Relaxed structures: Pnma BaCu2Se2(001) on Pm-3m K3OI(110)

3 cells of BaCu2Se2(001) on 3 of K3OI(110), with [100] along [1-11]; the film is strained by +2.8% and −4.2% in the plane and +0.8% along its normal. The learned potential PET-MAD placed the film on the substrate, for up to three pairs of terminations. DFT then relaxed up to 6 Å on each side of the interface, with the rest of the substrate held and the rest of the film rigid, and the same atoms of each slab alone.

The interface (30 Ba, 60 Cu, 15 I, 45 K, 15 O and 60 Se atoms), relaxed in r2SCAN+rVV10:
225
Lattice="5.2581 7.4361 0 -10.5163 7.4361 0 0 0 60.48" pbc="T T F"
K -2.631 5.526 7.191
K 2.627 5.526 7.191
K -2.631 12.962 7.191
K 0.001 3.362 8.754
O -2.634 3.775 8.818
O 2.624 3.775 8.818
I -5.256 7.195 8.773
I 0.002 7.195 8.773
K -5.257 10.798 8.754
K 0.001 10.798 8.754
O -2.634 11.211 8.818
I -5.256 14.631 8.773
K -7.891 9.15 10.444
K -2.633 9.15 10.444
K 2.625 9.15 10.444
K -2.632 5.486 10.742
K 2.626 5.486 10.742
K -2.632 12.922 10.742
K 0 0 12.467
I -5.258 3.718 12.467
I 0 3.718 12.467
O -7.887 7.436 12.467
K -5.258 7.436 12.467
O -2.629 7.436 12.467
K 0 7.436 12.467
O 2.629 7.436 12.467
I -5.258 11.154 12.467
K -2.629 1.859 14.326
K -7.887 5.577 14.326
K -2.629 5.577 14.326
K 2.629 5.577 14.326
K -7.887 9.295 14.326
K -2.629 9.295 14.326
I 0 0 16.185
K -5.258 3.718 16.185
O -2.629 3.718 16.185
K 0 3.718 16.185
O 2.629 3.718 16.185
I -5.258 7.436 16.185
I 0 7.436 16.185
K -5.258 11.154 16.185
O -2.629 11.154 16.185
K -2.629 1.859 18.044
K -7.887 5.577 18.044
K -2.629 5.577 18.044
K 2.629 5.577 18.044
K -7.887 9.295 18.044
K -2.629 9.295 18.044
I -0.008 11.087 19.828
I 0.082 3.722 19.942
K -0.03 7.342 19.944
K -10.496 7.422 19.88
O -2.663 7.392 19.892
O -7.853 7.535 19.897
K -5.259 7.495 19.864
I -5.305 11.161 19.92
O 2.608 7.38 19.959
K -2.5 1.989 21.447
K -2.587 12.97 21.466
K -2.822 5.468 21.732
K -2.719 9.239 21.748
K 2.615 5.596 22.006
K -7.801 9.27 21.981
O -2.595 11.308 23.296
I -10.419 7.44 23.362
O -2.748 3.498 23.544
I -0.392 6.974 23.562
K -0.308 10.488 23.655
K -5.088 11.288 23.698
I -5.035 7.612 23.766
K -0.016 3.492 23.857
O -7.854 11.166 24.137
K 2.383 8.688 24.581
K -7.679 5.799 24.842
K -3.457 4.948 25.365
Ba -7.454 11.345 26.45
Se -0.473 9.805 26.884
Ba -3.671 9.031 26.975
Se -4.244 12.091 26.954
Ba -0.162 6.557 27.143
Se 2.904 7.145 27.056
Se -6.766 8.361 28.436
Se 0.212 3.457 28.45
Se -3.241 5.932 28.488
Ba -10.061 7.449 28.534
Ba -2.967 2.527 28.678
Ba -6.564 5.033 28.653
Cu -0.944 9.182 29.204
Cu -4.569 11.541 29.239
Cu 2.493 6.608 29.322
Cu -8.2 10.067 29.83
Cu -4.781 7.678 29.924
Cu -1.15 5.109 29.969
Se -3.253 9.61 30.009
Se -6.811 12.055 30.021
Se 0.218 7.17 30.094
Cu -0.128 2.794 30.809
Cu -3.703 5.339 30.826
Cu -7.265 7.814 30.794
Se 0.134 10.729 30.939
Se -3.392 13.196 30.937
Se 3.662 8.235 30.96
Cu 1.419 8.803 31.746
Cu -2.112 11.282 31.732
Cu -5.657 13.679 31.69
Se -1.684 4.443 32.248
Se -5.176 6.924 32.234
Se -8.682 9.402 32.233
Ba 1.59 5.306 32.345
Ba -5.443 10.29 32.324
Ba -1.943 7.813 32.354
Ba -1.041 1.615 33.968
Ba -4.547 4.094 33.968
Ba -8.052 6.573 33.968
Se 0.963 8.174 34.04
Se -2.542 10.653 34.04
Se -6.048 13.132 34.04
Cu -1.253 5.051 34.628
Cu -4.759 7.529 34.628
Cu -8.264 10.008 34.628
Se 1.006 4.536 35.406
Cu 2.422 6.531 35.399
Se -2.5 7.014 35.406
Cu -1.083 9.01 35.399
Se -6.005 9.493 35.406
Cu -4.589 11.488 35.399
Se -2.377 3.455 36.324
Se -5.883 5.934 36.324
Se -9.388 8.413 36.324
Cu 1.471 8.889 36.331
Cu -2.035 11.368 36.331
Cu -5.54 13.846 36.331
Cu -0.115 2.942 37.1
Cu -3.62 5.421 37.1
Cu -7.125 7.9 37.1
Se 2.926 7.255 37.689
Se -0.58 9.734 37.689
Se -4.085 12.212 37.689
Ba -0.328 6.374 37.761
Ba -3.833 8.853 37.761
Ba -7.338 11.332 37.761
Ba -2.956 2.655 39.386
Ba -6.462 5.133 39.386
Ba -9.967 7.612 39.386
Se 0.295 3.536 39.457
Se -3.21 6.015 39.457
Se -6.715 8.493 39.457
Cu 2.514 6.661 40.046
Cu -0.991 9.14 40.046
Cu -4.497 11.618 40.046
Cu -1.159 5.172 40.814
Se 0.251 7.174 40.822
Cu -4.665 7.651 40.814
Se -3.254 9.653 40.822
Cu -8.17 10.13 40.814
Se -6.76 12.132 40.822
Cu -0.211 2.815 41.748
Cu -3.717 5.294 41.748
Cu -7.222 7.773 41.748
Se 3.635 8.253 41.742
Se 0.13 10.732 41.742
Se -3.376 13.211 41.742
Cu 1.374 8.767 42.518
Cu -2.131 11.246 42.518
Cu -5.636 13.725 42.518
Se -1.668 4.46 43.107
Se -5.173 6.938 43.107
Se -8.678 9.417 43.107
Ba 1.586 5.333 43.18
Ba -1.919 7.812 43.18
Ba -5.425 10.291 43.18
Ba -1.041 1.615 44.803
Ba -4.547 4.094 44.803
Ba -8.052 6.573 44.803
Se 0.963 8.174 44.875
Se -2.542 10.653 44.875
Se -6.048 13.132 44.875
Cu -1.253 5.051 45.463
Cu -4.759 7.529 45.463
Cu -8.264 10.008 45.463
Se 1.006 4.536 46.241
Cu 2.422 6.531 46.234
Se -2.5 7.014 46.241
Cu -1.083 9.01 46.234
Se -6.005 9.493 46.241
Cu -4.589 11.488 46.234
Se -2.377 3.455 47.159
Se -5.883 5.934 47.159
Se -9.388 8.413 47.159
Cu 1.471 8.889 47.166
Cu -2.035 11.368 47.166
Cu -5.54 13.846 47.166
Cu -0.115 2.942 47.935
Cu -3.62 5.421 47.935
Cu -7.125 7.9 47.935
Ba -0.3 6.4 48.495
Se 2.925 7.231 48.521
Ba -3.806 8.879 48.495
Se -0.58 9.71 48.521
Ba -7.311 11.358 48.495
Se -4.086 12.189 48.521
Ba -3.018 2.534 50.221
Ba -6.523 5.012 50.221
Ba -10.028 7.491 50.221
Se 0.335 3.606 50.272
Se -3.171 6.084 50.272
Se -6.676 8.563 50.272
Cu 2.307 6.366 50.764
Cu -1.198 8.845 50.764
Cu -4.704 11.324 50.764
Cu -1.077 5.335 51.333
Cu -4.582 7.814 51.333
Cu -8.088 10.293 51.333
Se 0.321 7.272 51.721
Se -3.185 9.751 51.721
Se -6.69 12.23 51.721
Cu -0.321 2.585 52.172
Cu -3.826 5.064 52.172
Cu -7.331 7.543 52.172
Cu 1.551 8.908 53.047
Cu -1.954 11.387 53.047
Cu -5.46 13.866 53.047
Se -1.405 1.018 53.314
Se -4.91 3.497 53.314
Se -8.416 5.975 53.314

The strained slab of Pnma BaCu2Se2(001) alone (30 Ba, 60 Cu and 60 Se atoms), relaxed in r2SCAN+rVV10:
150
Lattice="5.2581 7.4361 0 -10.5163 7.4361 0 0 0 40.32" pbc="T T F"
Se 2.863 7.142 6.945
Se -0.642 9.621 6.946
Se -4.147 12.099 6.945
Ba -0.22 6.498 7.166
Ba -3.724 8.977 7.166
Ba -7.23 11.457 7.165
Ba -3.033 2.523 8.529
Ba -6.538 5.001 8.529
Ba -10.045 7.479 8.528
Se 0.251 3.438 8.55
Se -3.254 5.916 8.55
Se -6.761 8.396 8.55
Cu 2.522 6.66 9.275
Cu -0.982 9.139 9.276
Cu -4.488 11.617 9.275
Cu -1.228 5.125 10.009
Cu -4.744 7.613 10.012
Cu -8.24 10.084 10.008
Se 0.223 7.128 10.114
Se -3.282 9.607 10.115
Se -6.787 12.086 10.114
Cu -0.211 2.835 10.875
Cu -3.716 5.314 10.873
Cu -7.226 7.794 10.876
Se 3.64 8.242 10.946
Se 0.135 10.721 10.946
Se -3.371 13.199 10.947
Cu 1.417 8.815 11.764
Cu -2.088 11.294 11.765
Cu -5.594 13.772 11.764
Se -1.683 4.43 12.308
Se -5.188 6.908 12.308
Se -8.694 9.388 12.308
Ba 1.575 5.324 12.395
Ba -1.931 7.802 12.395
Ba -5.435 10.281 12.395
Ba -1.038 1.616 14.007
Ba -4.543 4.094 14.007
Ba -8.049 6.573 14.007
Se 0.967 8.175 14.079
Se -2.538 10.653 14.079
Se -6.044 13.132 14.079
Cu -1.25 5.051 14.667
Cu -4.755 7.53 14.667
Cu -8.26 10.008 14.667
Se 1.009 4.536 15.445
Cu 2.426 6.531 15.438
Se -2.496 7.015 15.445
Cu -1.08 9.01 15.438
Se -6.002 9.494 15.445
Cu -4.585 11.489 15.438
Se -2.374 3.456 16.363
Se -5.879 5.934 16.363
Se -9.384 8.413 16.363
Cu 1.474 8.889 16.37
Cu -2.031 11.368 16.37
Cu -5.537 13.847 16.37
Cu -0.111 2.943 17.139
Cu -3.616 5.422 17.139
Cu -7.122 7.901 17.139
Se 2.929 7.255 17.729
Se -0.576 9.734 17.729
Se -4.082 12.213 17.729
Ba -0.324 6.375 17.8
Ba -3.829 8.853 17.8
Ba -7.335 11.332 17.8
Ba -2.953 2.655 19.425
Ba -6.458 5.134 19.425
Ba -9.964 7.613 19.425
Se 0.299 3.537 19.497
Se -3.206 6.015 19.497
Se -6.712 8.494 19.497
Cu 2.518 6.662 20.085
Cu -0.988 9.14 20.085
Cu -4.493 11.619 20.085
Cu -1.156 5.173 20.853
Se 0.255 7.175 20.861
Cu -4.661 7.651 20.853
Se -3.25 9.653 20.861
Cu -8.167 10.13 20.853
Se -6.756 12.132 20.861
Cu -0.208 2.816 21.787
Cu -3.713 5.295 21.787
Cu -7.218 7.773 21.787
Se 3.639 8.254 21.781
Se 0.133 10.733 21.781
Se -3.372 13.211 21.781
Cu 1.378 8.768 22.558
Cu -2.127 11.246 22.558
Cu -5.633 13.725 22.558
Se -1.664 4.46 23.146
Se -5.17 6.939 23.146
Se -8.675 9.417 23.146
Ba 1.59 5.334 23.219
Ba -1.916 7.812 23.219
Ba -5.421 10.291 23.219
Ba -1.038 1.616 24.842
Ba -4.543 4.094 24.842
Ba -8.049 6.573 24.842
Se 0.967 8.175 24.914
Se -2.538 10.653 24.914
Se -6.044 13.132 24.914
Cu -1.25 5.051 25.502
Cu -4.755 7.53 25.502
Cu -8.26 10.008 25.502
Se 1.009 4.536 26.28
Cu 2.426 6.531 26.273
Se -2.496 7.015 26.28
Cu -1.08 9.01 26.273
Se -6.002 9.494 26.28
Cu -4.585 11.489 26.273
Se -2.374 3.456 27.198
Se -5.879 5.934 27.198
Se -9.384 8.413 27.198
Cu 1.474 8.889 27.205
Cu -2.031 11.368 27.205
Cu -5.537 13.847 27.205
Cu -0.111 2.943 27.974
Cu -3.616 5.422 27.974
Cu -7.122 7.901 27.974
Ba -0.296 6.401 28.535
Ba -3.802 8.88 28.535
Ba -7.307 11.358 28.535
Se 2.929 7.232 28.56
Se -0.577 9.711 28.56
Se -4.082 12.189 28.56
Ba -3.014 2.534 30.26
Se 0.338 3.606 30.311
Ba -6.519 5.013 30.26
Se -3.167 6.085 30.311
Ba -10.025 7.492 30.26
Se -6.673 8.564 30.311
Cu 2.311 6.367 30.803
Cu -1.195 8.846 30.803
Cu -4.7 11.324 30.803
Cu -1.073 5.336 31.373
Cu -4.579 7.814 31.373
Cu -8.084 10.293 31.373
Se 0.324 7.273 31.76
Se -3.181 9.752 31.76
Se -6.687 12.23 31.76
Cu -0.317 2.586 32.211
Cu -3.822 5.065 32.211
Cu -7.328 7.543 32.211
Cu 1.555 8.909 33.086
Cu -1.951 11.387 33.086
Cu -5.456 13.866 33.086
Se -1.401 1.018 33.354
Se -4.907 3.497 33.354
Se -8.412 5.976 33.354
